Relaxed structures from a DFT study of interstitial H in amorphous In-Zn oxide (In:Zn = 2:1)

They can include metastable forms and reference structures, such as a clean host or a free molecule. Learned potentials proposed many of the starting structures, and made any amorphous part.

A periodic cell (HIn48O96Zn24, charge -1), relaxed in HSE06:
169
Lattice="13.0123 0 0 0 13.0123 0 0 0 13.0123" pbc="T T T"
O 6.108 9.136 0.041
O 8.068 11.658 0.483
O 3.641 1.366 0.618
Zn 5.711 5.381 0.575
O 10.839 6.527 0.655
In 2.758 12.346 0.658
In 9.264 2.876 0.933
O 2.838 7.958 0.967
In 4.28 9.481 0.992
Zn 7.315 0.348 1.075
O 0.962 5.605 1.073
O 7.268 6.436 1.164
Zn 9.624 10.87 1.318
O 0.894 2.325 1.442
Zn 1.253 9.238 1.359
O 0.259 12.125 1.378
In 12.176 1.009 1.581
O 4.023 5.537 1.646
In 7.503 8.635 1.614
O 11.217 2.925 1.701
O 2.725 10.575 1.878
In 12.992 4.098 2.187
O 10.996 9.696 2.239
O 5.751 12.603 2.23
O 10.507 12.635 2.181
O 8.273 1.453 2.309
O 5.641 2.963 2.405
In 11.258 7.44 2.425
In 4.564 1.21 2.597
O 8.691 4.062 2.572
In 2.315 6.709 2.637
O 0.444 7.9 2.575
O 5.509 9.207 2.705
O 2.737 0.137 2.775
O 8.212 10.257 2.822
O 9.019 7.674 2.912
In 12.08 11.415 2.95
Zn 6.458 11.09 3.086
In 8.006 5.895 3.173
O 11.573 5.369 3.328
Zn 7.315 2.746 3.372
In 4.481 4.366 3.377
Zn 10.476 3.757 3.464
Zn 9.423 0.532 3.588
O 12.621 0.611 3.723
In 1.553 1.512 3.907
In 2.601 11.426 3.885
O 0.534 3.312 4.023
In 9.787 9.459 4.03
O 0.724 10.55 3.999
O 2.731 5.26 4.077
O 6.16 5.507 4.054
O 3.673 2.378 4.235
O 2.701 7.911 4.36
Zn 4.51 8.851 4.379
O 11.304 8.038 4.494
O 10.149 2.244 4.629
In 0.514 8.375 4.627
H 6.054 10.783 4.682
O 11.155 11.032 4.824
O 8.903 5.582 5.082
O 8.509 12.587 5.092
Zn 1.003 4.663 5.207
O 3.782 10.476 5.189
O 7.031 2.606 5.266
Zn 11.837 1.53 5.374
O 1.718 12.995 5.44
In 10.998 6.236 5.543
Zn 7.391 10.901 5.536
O 0.153 6.479 5.651
In 0.046 11.525 5.807
In 3.368 6.393 5.85
O 5.176 7.553 5.88
O 8.933 9.77 5.901
O 5.448 0.163 5.952
In 4.879 2.299 5.988
In 9.004 3.623 6.043
In 6.548 5.779 6.097
O 4.719 4.594 6.381
O 0.517 9.42 6.402
In 7.42 0.802 6.538
O 10.943 4.384 6.467
Zn 4.807 11.489 6.534
In 9.961 11.765 6.456
O 0.133 2.299 6.692
O 11.691 12.943 6.737
O 2.025 5.036 6.766
O 6.627 10.36 7.285
In 1.467 0.802 7.422
O 8.88 2.09 7.386
O 7.699 4.694 7.427
O 10.749 7.462 7.439
Zn 0.897 6.523 7.505
O 2.679 7.631 7.543
O 3.188 2.051 7.555
O 7.396 7.404 7.621
Zn 12.054 8.942 7.554
In 5.542 8.625 7.669
In 9.083 8.694 7.654
O 0.985 11.615 7.713
O 5.913 1.979 7.8
Zn 3.272 4.03 7.78
In 2.097 9.746 7.772
O 8.498 12.46 7.841
In 12.068 3.53 7.918
O 4.105 10.268 7.932
O 10.956 10.478 7.899
Zn 7.157 3.183 8.557
O 0.024 5.177 8.738
O 0.216 7.985 8.843
In 12.043 12.036 8.8
In 4.475 1.098 9.048
Zn 9.484 1.352 9.029
In 7.414 11.157 9.088
O 0.333 0.731 9.231
In 7.855 6.003 9.172
O 3.07 12.585 9.334
O 5.097 7.554 9.38
O 3.129 5.044 9.458
In 11.584 6.694 9.496
O 8.711 9.472 9.511
O 11.009 2.896 9.605
O 9.837 5.636 9.584
In 3.08 7.244 9.588
O 5.754 12.52 9.564
O 6.568 4.541 9.939
O 2.496 9.389 9.914
O 10.652 0.146 10.004
O 7.935 2.121 10.032
In 4.138 10.936 10.041
O 0.062 11.149 10.45
Zn 1.509 12.588 10.356
In 1.169 4.754 10.544
O 5.966 10.002 10.491
Zn 6.997 0.634 10.718
In 12.152 1.566 10.745
O 4.348 2.319 10.681
In 0.523 8.977 10.775
Zn 10.484 4.324 10.855
In 4.668 4.4 10.85
O 11.464 8.297 10.852
O 8.061 11.931 10.895
O 7.809 6.989 11.036
O 0.667 2.844 11.19
O 12.189 5.349 11.218
O 1.702 6.853 11.162
In 6.045 7.987 11.233
In 9.772 9.379 11.299
Zn 7.593 3.462 11.431
O 4.777 6.379 11.938
In 9.636 12.792 11.981
O 2.76 4.233 12.072
O 1.55 0.132 12.193
O 9.153 4.378 12.325
In 6.419 11.236 12.256
O 6.156 0.357 12.448
O 10.597 10.971 12.387
O 11.661 0.59 12.525
O 8.738 1.535 12.549
Zn 5.104 1.952 12.489
O 5.969 3.736 12.538
O 4.141 11.091 12.468
In 12.637 11.565 12.497
In 2.001 2.297 12.671
O 0.549 9.683 12.703
In 8.926 6.483 12.766
In 2.863 6.149 12.87
Zn 12.487 6.108 12.893
O 8.905 8.606 13.007

A periodic cell (HIn48O96Zn24, charge -1), relaxed in r2SCAN:
169
Lattice="13.0123 0 0 0 13.0123 0 0 0 13.0123" pbc="T T T"
O 8.848 8.564 0.004
O 3.689 1.328 0.491
O 10.785 6.499 0.634
In 2.801 12.288 0.591
In 4.208 9.367 0.826
In 9.206 2.799 0.9
O 7.776 11.103 0.923
Zn 5.782 4.829 0.977
O 2.764 7.884 0.954
O 0.931 5.57 1.066
Zn 7.348 0.111 1.179
O 7.183 6.213 1.153
Zn 9.71 10.967 1.172
Zn 1.214 9.214 1.385
O 0.202 12.102 1.367
In 12.135 0.99 1.543
O 0.91 2.275 1.494
O 11.192 2.904 1.647
In 7.469 8.947 1.627
O 3.997 5.449 1.692
O 2.718 10.5 1.794
O 10.446 12.626 2.141
In 12.953 4.095 2.196
O 8.229 1.394 2.301
O 5.647 3.128 2.332
O 10.827 9.747 2.252
O 5.717 12.673 2.292
In 4.526 1.291 2.446
In 11.175 7.462 2.388
O 8.666 4.048 2.544
O 5.458 9.19 2.526
O 2.721 0.068 2.612
O 0.379 7.886 2.557
In 2.284 6.685 2.658
O 8.89 7.813 2.836
In 12.055 11.408 2.956
In 7.957 5.941 3.137
Zn 5.949 11.082 3.228
Zn 7.299 2.745 3.33
O 11.507 5.379 3.305
Zn 10.439 3.747 3.421
Zn 9.411 0.545 3.613
In 4.432 4.347 3.566
O 7.705 10.236 3.625
O 12.596 0.557 3.703
In 1.521 1.478 3.73
In 2.66 11.397 3.796
O 0.777 10.525 3.948
O 3.517 2.282 4.011
O 0.459 3.291 4.036
O 6.136 5.566 4.106
In 9.71 9.473 4.091
O 2.69 5.329 4.168
Zn 4.572 8.77 4.218
O 2.704 8.015 4.342
O 11.254 8.042 4.453
O 10.189 2.209 4.571
In 0.483 8.364 4.613
O 4.427 10.728 4.63
O 11.191 11.004 4.828
O 8.907 5.648 5.03
O 8.584 12.571 5.132
O 7.185 2.541 5.204
Zn 1.044 4.586 5.24
Zn 11.875 1.563 5.34
Zn 7.482 10.831 5.449
O 1.809 12.939 5.357
H 4.77 3.829 5.469
In 11.027 6.208 5.487
O 0.173 6.478 5.646
O 5.232 7.777 5.736
O 5.53 0.1 5.807
In 0.112 11.531 5.764
In 4.843 2.082 5.857
In 3.389 6.529 5.933
In 8.986 3.632 5.963
In 6.593 5.926 6.126
O 9.056 9.782 6.05
O 10.954 4.341 6.378
O 0.525 9.435 6.375
In 7.502 0.793 6.511
Zn 4.834 11.487 6.471
In 10.022 11.742 6.512
O 0.173 2.29 6.657
O 11.759 12.937 6.728
O 2.047 4.987 6.771
O 4.777 5.367 7.015
O 6.589 10.513 7.132
In 1.545 0.812 7.359
O 8.927 2.132 7.378
O 7.729 4.68 7.387
O 10.839 7.404 7.435
O 3.275 2.057 7.486
Zn 0.93 6.484 7.514
Zn 12.082 8.933 7.534
O 7.449 7.442 7.567
O 2.651 7.621 7.629
In 5.58 8.698 7.572
O 5.989 1.917 7.705
Zn 3.432 4.098 7.74
In 9.191 8.629 7.719
O 1.057 11.614 7.689
O 4.037 10.284 7.761
In 12.068 3.533 7.865
In 2.016 9.661 7.896
O 8.581 12.51 7.93
O 11.006 10.455 7.972
Zn 7.213 3.138 8.5
O 13.008 5.194 8.716
O 0.252 8.043 8.841
In 12.172 12.009 8.766
In 4.572 1.08 8.994
Zn 9.521 1.324 8.963
In 7.828 5.972 9.118
In 7.459 11.166 9.085
O 0.444 0.745 9.204
O 5.202 7.592 9.242
O 3.144 12.58 9.274
O 3.063 4.97 9.479
O 9.825 5.599 9.527
In 11.58 6.682 9.489
O 8.692 9.451 9.52
O 11.017 2.889 9.567
O 5.856 12.532 9.615
In 3.227 7.147 9.684
O 10.746 0.144 9.908
O 6.555 4.476 9.896
O 7.981 2.065 10.046
O 2.598 9.344 9.976
In 4.163 10.903 9.986
Zn 1.605 12.596 10.328
O 6.009 9.988 10.381
O 0.171 11.119 10.426
In 1.153 4.765 10.531
O 4.363 2.265 10.637
In 12.23 1.597 10.668
Zn 7.114 0.585 10.838
Zn 10.453 4.305 10.826
In 4.646 4.361 10.843
In 0.573 8.875 10.817
O 11.456 8.277 10.859
O 7.82 6.916 11.009
O 8.136 11.788 11.042
In 6.056 7.93 11.134
O 0.676 2.873 11.237
O 12.145 5.318 11.211
O 1.627 6.834 11.179
Zn 7.578 3.502 11.343
In 9.745 9.328 11.32
O 4.508 6.483 11.572
In 9.813 12.826 11.785
O 2.804 4.176 12.103
O 1.543 0.095 12.172
In 6.416 11.101 12.238
O 9.13 4.287 12.298
Zn 5.173 1.806 12.356
O 4.132 11.04 12.37
O 10.613 10.972 12.381
In 12.715 11.559 12.45
O 6.216 0.197 12.529
O 11.731 0.6 12.453
O 5.967 3.621 12.487
O 8.715 1.293 12.631
In 2.009 2.287 12.693
O 0.524 9.645 12.723
In 8.815 6.423 12.821
In 2.886 6.08 12.891
Zn 12.452 6.07 12.89
O 6.052 9.019 12.936

A periodic cell (HIn48O96Zn24, charge -1), relaxed in HSE06:
169
Lattice="13.0123 0 0 0 13.0123 0 0 0 13.0123" pbc="T T T"
O 3.688 1.341 0.487
O 10.77 6.532 0.643
In 2.856 12.292 0.57
In 4.217 9.363 0.836
In 9.21 2.791 0.9
O 7.765 11.087 0.924
Zn 5.777 4.826 0.98
O 2.78 7.875 0.959
O 0.927 5.566 1.083
Zn 7.345 0.123 1.163
O 7.189 6.202 1.163
Zn 9.711 10.989 1.177
Zn 1.223 9.207 1.364
O 0.147 12.085 1.373
In 12.124 0.98 1.532
O 0.89 2.272 1.474
O 11.189 2.894 1.641
In 7.47 8.949 1.616
O 3.989 5.448 1.699
O 2.72 10.508 1.772
In 12.95 4.079 2.192
O 10.438 12.634 2.156
O 8.221 1.403 2.299
O 5.634 3.132 2.348
O 10.807 9.753 2.271
O 5.707 12.691 2.285
In 4.519 1.299 2.44
In 11.176 7.464 2.398
O 8.657 4.055 2.518
O 5.466 9.194 2.524
O 2.716 0.068 2.59
O 0.382 7.893 2.562
In 2.282 6.682 2.656
O 8.862 7.82 2.839
In 12.033 11.417 2.974
In 7.956 5.94 3.144
Zn 5.955 11.089 3.212
Zn 7.301 2.756 3.333
O 11.533 5.376 3.286
Zn 10.418 3.774 3.407
Zn 9.403 0.57 3.62
In 4.435 4.344 3.577
O 7.704 10.249 3.646
O 12.595 0.577 3.684
In 1.521 1.471 3.714
In 2.641 11.403 3.765
O 3.52 2.264 4.007
O 0.503 3.295 4.015
O 0.773 10.537 3.954
O 6.155 5.547 4.131
In 9.699 9.469 4.093
O 2.716 5.345 4.171
Zn 4.56 8.78 4.223
O 2.693 8.007 4.338
O 11.243 8.033 4.445
O 10.192 2.24 4.578
In 0.481 8.37 4.611
O 4.399 10.741 4.607
O 11.199 10.995 4.84
O 8.965 5.607 4.987
O 7.205 2.533 5.209
Zn 1.049 4.608 5.218
O 8.607 12.583 5.153
Zn 11.876 1.563 5.331
O 1.783 12.953 5.347
H 4.774 3.794 5.477
In 11.03 6.206 5.487
Zn 7.513 10.847 5.472
O 0.163 6.49 5.639
O 5.209 7.772 5.746
O 5.55 0.092 5.818
In 0.118 11.52 5.772
In 4.838 2.053 5.863
In 3.369 6.535 5.942
In 8.99 3.632 5.971
O 9.079 9.775 6.06
In 6.546 5.902 6.151
O 10.942 4.365 6.415
O 0.531 9.429 6.376
In 7.51 0.798 6.519
Zn 4.844 11.465 6.452
In 10.04 11.745 6.521
O 0.145 2.309 6.675
O 11.781 12.933 6.715
O 2.03 4.993 6.768
O 4.743 5.367 7.017
O 6.595 10.482 7.141
In 1.51 0.831 7.331
O 8.908 2.144 7.392
O 7.725 4.689 7.378
O 10.824 7.416 7.44
O 3.264 2.023 7.484
Zn 0.914 6.485 7.515
Zn 12.072 8.94 7.536
O 7.432 7.422 7.584
O 2.634 7.618 7.636
In 5.572 8.688 7.57
O 5.974 1.908 7.704
Zn 3.401 4.089 7.74
In 9.163 8.609 7.712
O 1.077 11.617 7.682
O 4.036 10.272 7.753
In 12.066 3.56 7.877
In 2.021 9.662 7.891
O 8.58 12.496 7.914
O 11.037 10.488 7.968
Zn 7.199 3.131 8.498
O 13.006 5.201 8.738
O 0.235 8.046 8.849
In 12.192 12.018 8.764
In 4.569 1.055 8.991
Zn 9.53 1.363 8.98
In 7.842 5.955 9.123
In 7.476 11.161 9.082
O 0.462 0.736 9.199
O 5.165 7.641 9.259
O 3.182 12.55 9.345
O 3.056 4.965 9.488
O 9.833 5.617 9.545
In 11.583 6.692 9.499
O 8.723 9.457 9.51
O 11.043 2.897 9.58
O 5.881 12.523 9.579
In 3.214 7.14 9.684
O 10.76 0.159 9.893
O 6.55 4.481 9.883
O 2.587 9.348 9.964
In 4.185 10.868 9.972
O 7.984 2.073 10.063
Zn 1.609 12.586 10.338
O 6.024 9.99 10.398
O 0.161 11.128 10.435
In 1.154 4.769 10.547
O 4.4 2.271 10.606
In 12.251 1.592 10.658
Zn 7.117 0.565 10.809
Zn 10.469 4.319 10.839
In 4.642 4.358 10.839
In 0.571 8.884 10.806
O 11.458 8.283 10.858
O 7.791 6.887 11.013
O 8.147 11.787 11.036
In 6.049 7.92 11.139
O 0.698 2.863 11.217
O 12.16 5.327 11.228
O 1.641 6.833 11.179
Zn 7.568 3.52 11.343
In 9.757 9.33 11.322
O 4.505 6.47 11.568
In 9.829 12.828 11.758
O 2.799 4.172 12.111
O 1.56 0.08 12.193
In 6.428 11.098 12.237
Zn 5.167 1.806 12.34
O 9.129 4.287 12.304
O 11.746 0.596 12.432
O 4.162 11.028 12.389
O 10.606 10.979 12.378
O 6.22 0.196 12.507
O 5.955 3.629 12.48
In 12.715 11.55 12.456
O 8.749 1.264 12.657
In 1.997 2.284 12.699
O 0.514 9.635 12.707
In 8.8 6.422 12.826
In 2.895 6.074 12.893
Zn 12.44 6.084 12.91
O 6.044 9.004 12.936
O 8.827 8.556 12.987

A periodic cell (HIn48O96Zn24, charge -1), relaxed in r2SCAN:
169
Lattice="13.0123 0 0 0 13.0123 0 0 0 13.0123" pbc="T T T"
O 8.866 8.552 0.012
O 3.658 1.339 0.571
O 10.8 6.463 0.629
In 2.68 12.326 0.696
In 9.216 2.815 0.904
Zn 5.79 4.889 0.935
O 2.765 7.936 0.934
In 4.221 9.411 0.862
O 7.726 11.172 0.93
O 0.924 5.65 1.02
O 7.194 6.248 1.154
Zn 9.659 10.965 1.243
Zn 7.279 0.089 1.337
O 0.917 2.341 1.429
Zn 1.225 9.276 1.411
O 0.289 12.171 1.356
In 12.167 1.046 1.549
O 4.005 5.506 1.648
In 7.509 8.867 1.629
O 11.194 2.937 1.653
O 2.737 10.546 1.871
In 12.972 4.146 2.137
O 10.458 12.638 2.123
O 10.928 9.754 2.194
O 8.257 1.404 2.304
O 5.631 3.141 2.307
In 11.213 7.416 2.387
In 4.492 1.334 2.526
O 8.677 4.025 2.575
In 2.298 6.757 2.639
O 0.417 7.914 2.572
O 5.469 9.171 2.554
O 2.722 0.136 2.766
O 9.009 7.712 2.809
O 5.823 12.799 2.772
In 12.095 11.45 2.929
In 7.999 5.92 3.12
Zn 6.162 10.988 3.189
Zn 7.281 2.739 3.315
O 11.531 5.375 3.318
Zn 10.482 3.737 3.436
O 7.948 10.167 3.381
In 4.42 4.432 3.49
Zn 9.418 0.508 3.616
O 12.553 0.629 3.68
In 1.501 1.524 3.83
O 0.757 10.574 3.944
In 2.755 11.334 3.934
O 0.492 3.342 3.991
O 6.143 5.534 4.03
In 9.817 9.489 4.025
O 2.639 5.335 4.107
O 3.69 2.451 4.203
Zn 4.706 8.698 4.311
O 2.789 8.032 4.357
O 11.302 8.049 4.448
O 10.137 2.218 4.602
In 0.496 8.418 4.613
H 5.593 12.994 4.741
O 11.195 11.085 4.802
O 5.614 10.31 5.035
O 8.828 5.639 5.073
O 8.492 12.526 5.112
O 7.014 2.551 5.205
Zn 0.917 4.666 5.227
Zn 11.83 1.537 5.389
O 1.639 0.138 5.46
Zn 7.441 10.587 5.503
In 10.956 6.301 5.562
O 5.408 0.126 5.695
O 0.141 6.519 5.664
In 0.107 11.57 5.768
In 3.316 6.435 5.885
O 5.17 7.478 5.867
In 4.907 2.405 5.975
In 8.982 3.628 5.97
O 9.131 9.745 5.957
Zn 4.345 11.377 6.05
In 6.597 5.805 6.068
O 4.708 4.565 6.326
O 10.912 4.408 6.38
O 0.491 9.441 6.389
In 7.503 0.761 6.502
In 9.978 11.735 6.484
O 0.092 2.391 6.692
O 11.706 12.964 6.739
O 1.985 5.031 6.763
In 1.47 0.906 7.4
O 8.914 2.108 7.351
O 7.647 4.581 7.387
O 3.271 2.062 7.546
Zn 0.89 6.571 7.528
O 7.435 7.295 7.539
O 10.716 7.486 7.473
Zn 12.001 8.973 7.519
O 7.069 10.113 7.496
O 2.67 7.604 7.61
In 5.592 8.687 7.556
O 5.98 1.774 7.699
In 8.982 8.731 7.739
O 4.107 10.303 7.685
O 1.033 11.611 7.697
Zn 3.232 4.024 7.762
In 2.046 9.691 7.841
In 11.976 3.603 7.905
O 10.947 10.5 7.972
O 8.558 12.527 7.95
Zn 7.168 3.064 8.515
O 12.989 5.245 8.706
O 0.2 8.091 8.832
In 12.136 12.015 8.765
Zn 9.467 1.264 8.963
In 4.551 1.047 9.065
In 7.832 5.923 9.112
O 0.416 0.728 9.218
O 5.215 7.549 9.221
In 7.522 11.174 9.23
O 3.134 12.545 9.266
O 3.092 4.994 9.431
O 9.834 5.565 9.503
In 11.544 6.724 9.485
O 10.963 2.883 9.583
In 3.234 7.184 9.688
O 8.792 9.432 9.671
O 5.849 12.535 9.751
O 10.724 0.141 9.946
O 6.511 4.439 9.865
O 2.617 9.366 9.927
O 7.931 2.043 10.029
In 4.198 10.91 9.974
Zn 1.592 12.562 10.317
O 0.136 11.119 10.431
In 1.14 4.789 10.508
O 5.999 9.974 10.451
In 12.207 1.612 10.666
O 4.313 2.253 10.697
Zn 10.446 4.308 10.85
In 4.629 4.365 10.85
In 0.603 8.911 10.81
Zn 7.119 0.628 10.998
O 7.78 6.826 11.024
O 11.554 8.185 11.017
O 0.718 2.861 11.132
O 1.623 6.86 11.146
In 6.069 7.925 11.147
O 8.12 11.854 11.136
O 12.143 5.296 11.192
Zn 7.576 3.495 11.338
In 9.871 9.319 11.403
O 4.492 6.495 11.562
In 9.824 12.849 11.856
O 1.565 0.124 12.145
O 2.779 4.216 12.074
O 9.111 4.301 12.301
In 6.374 11.123 12.283
Zn 5.145 1.831 12.431
O 10.631 10.999 12.446
O 11.747 0.631 12.471
O 8.735 1.405 12.538
O 5.957 3.645 12.482
O 4.126 11.084 12.452
In 12.723 11.591 12.458
In 2.023 2.293 12.631
O 6.194 0.239 12.698
O 0.608 9.714 12.718
Zn 12.457 6.183 12.804
In 8.833 6.42 12.816
In 2.86 6.123 12.873
O 6.063 9.002 12.97

A periodic cell (HIn48O96Zn24, charge -1), relaxed in HSE06:
169
Lattice="13.0123 0 0 0 13.0123 0 0 0 13.0123" pbc="T T T"
O 8.855 8.548 -0.001
O 3.646 1.365 0.59
O 10.79 6.505 0.619
In 2.708 12.324 0.717
In 9.22 2.814 0.905
Zn 5.79 4.888 0.927
O 2.78 7.924 0.943
In 4.223 9.415 0.918
O 7.712 11.179 0.912
O 0.933 5.634 1.034
O 7.205 6.226 1.158
Zn 7.259 0.101 1.318
Zn 9.653 10.984 1.257
O 0.881 2.336 1.394
Zn 1.215 9.254 1.391
O 0.244 12.159 1.362
In 12.154 1.032 1.534
O 11.189 2.921 1.649
O 4.005 5.503 1.643
In 7.518 8.89 1.618
O 2.684 10.529 1.893
In 12.975 4.123 2.134
O 10.453 12.645 2.138
O 10.916 9.758 2.217
O 8.249 1.409 2.295
O 5.621 3.132 2.307
In 11.19 7.4 2.4
In 4.482 1.333 2.538
O 8.674 4.028 2.562
In 2.294 6.755 2.637
O 0.412 7.902 2.581
O 5.487 9.175 2.57
O 2.71 0.138 2.773
O 8.989 7.706 2.81
O 5.811 12.805 2.763
In 12.073 11.457 2.947
In 7.993 5.915 3.121
Zn 6.189 10.996 3.204
Zn 7.277 2.745 3.311
O 11.552 5.358 3.284
O 7.983 10.185 3.348
Zn 10.471 3.743 3.421
In 4.424 4.428 3.472
Zn 9.402 0.523 3.618
O 12.54 0.642 3.67
In 1.483 1.497 3.837
In 2.723 11.308 3.915
O 0.551 3.339 3.969
O 6.153 5.504 4.042
In 9.812 9.487 4.037
O 0.725 10.582 3.967
O 2.668 5.348 4.099
O 3.715 2.453 4.208
Zn 4.713 8.7 4.318
O 2.787 8.023 4.357
O 11.279 8.027 4.447
O 10.134 2.237 4.613
In 0.475 8.409 4.606
H 5.606 13.009 4.74
O 11.186 11.08 4.817
O 5.656 10.293 5.046
O 8.844 5.618 5.059
O 8.494 12.53 5.134
O 7.02 2.548 5.208
Zn 0.925 4.678 5.207
Zn 11.822 1.526 5.4
O 1.59 0.162 5.485
Zn 7.459 10.615 5.539
In 10.939 6.307 5.59
O 5.42 0.126 5.691
O 0.121 6.513 5.659
In 0.103 11.559 5.787
In 3.313 6.437 5.876
O 5.173 7.45 5.868
In 4.916 2.41 5.969
In 8.987 3.624 5.978
O 9.131 9.738 5.972
Zn 4.336 11.37 5.982
In 6.587 5.77 6.075
O 4.715 4.557 6.345
O 10.894 4.429 6.416
O 0.479 9.414 6.378
In 7.503 0.767 6.511
In 9.987 11.735 6.495
O 0.059 2.408 6.72
O 1.993 5.036 6.745
O 11.713 12.956 6.741
O 8.909 2.106 7.349
In 1.445 0.94 7.4
O 7.662 4.586 7.388
O 3.26 2.06 7.545
Zn 0.887 6.559 7.52
O 10.701 7.492 7.485
In 5.608 8.657 7.53
Zn 11.989 8.976 7.528
O 7.069 10.084 7.531
O 7.43 7.274 7.556
O 2.667 7.588 7.607
O 4.098 10.266 7.622
O 5.971 1.785 7.688
In 8.964 8.719 7.747
O 1.031 11.573 7.697
Zn 3.232 4.03 7.758
In 2.023 9.655 7.822
In 11.967 3.63 7.923
O 8.555 12.516 7.938
O 10.965 10.521 7.971
Zn 7.158 3.069 8.515
O 12.994 5.252 8.723
O 0.203 8.095 8.832
In 12.156 12.01 8.771
In 4.544 1.053 9.047
Zn 9.469 1.277 8.966
In 7.85 5.917 9.127
O 0.439 0.703 9.222
O 5.187 7.629 9.242
In 7.555 11.167 9.238
O 3.154 12.54 9.273
O 3.094 4.999 9.435
O 9.846 5.591 9.533
In 11.559 6.732 9.501
O 10.992 2.892 9.601
In 3.23 7.187 9.686
O 8.822 9.445 9.67
In 4.263 10.882 9.749
O 5.861 12.524 9.65
O 10.737 0.148 9.931
O 6.517 4.452 9.861
O 2.623 9.384 9.893
O 7.927 2.048 10.026
Zn 1.618 12.534 10.335
O 0.136 11.124 10.445
In 1.153 4.791 10.521
O 5.978 10.006 10.49
In 12.229 1.6 10.655
O 4.356 2.262 10.667
In 4.633 4.368 10.843
In 0.61 8.924 10.796
Zn 7.102 0.609 10.946
Zn 10.469 4.322 10.867
O 7.758 6.838 11.023
O 11.555 8.214 10.986
O 0.739 2.85 11.107
O 1.643 6.868 11.14
O 8.11 11.867 11.131
O 12.171 5.307 11.208
In 6.054 7.938 11.164
Zn 7.575 3.492 11.342
In 9.877 9.318 11.415
O 4.492 6.486 11.551
In 9.827 12.855 11.83
O 2.775 4.213 12.072
O 1.593 0.105 12.168
O 9.112 4.311 12.305
In 6.337 11.141 12.301
O 11.761 0.618 12.448
Zn 5.123 1.847 12.437
O 10.616 11.01 12.442
O 8.783 1.417 12.533
O 5.948 3.656 12.468
In 12.716 11.579 12.467
In 2.007 2.287 12.635
O 6.203 0.271 12.656
O 0.583 9.694 12.704
O 4.18 11.121 12.655
Zn 12.457 6.174 12.837
In 8.816 6.424 12.815
In 2.874 6.12 12.87
O 6.05 8.988 12.985
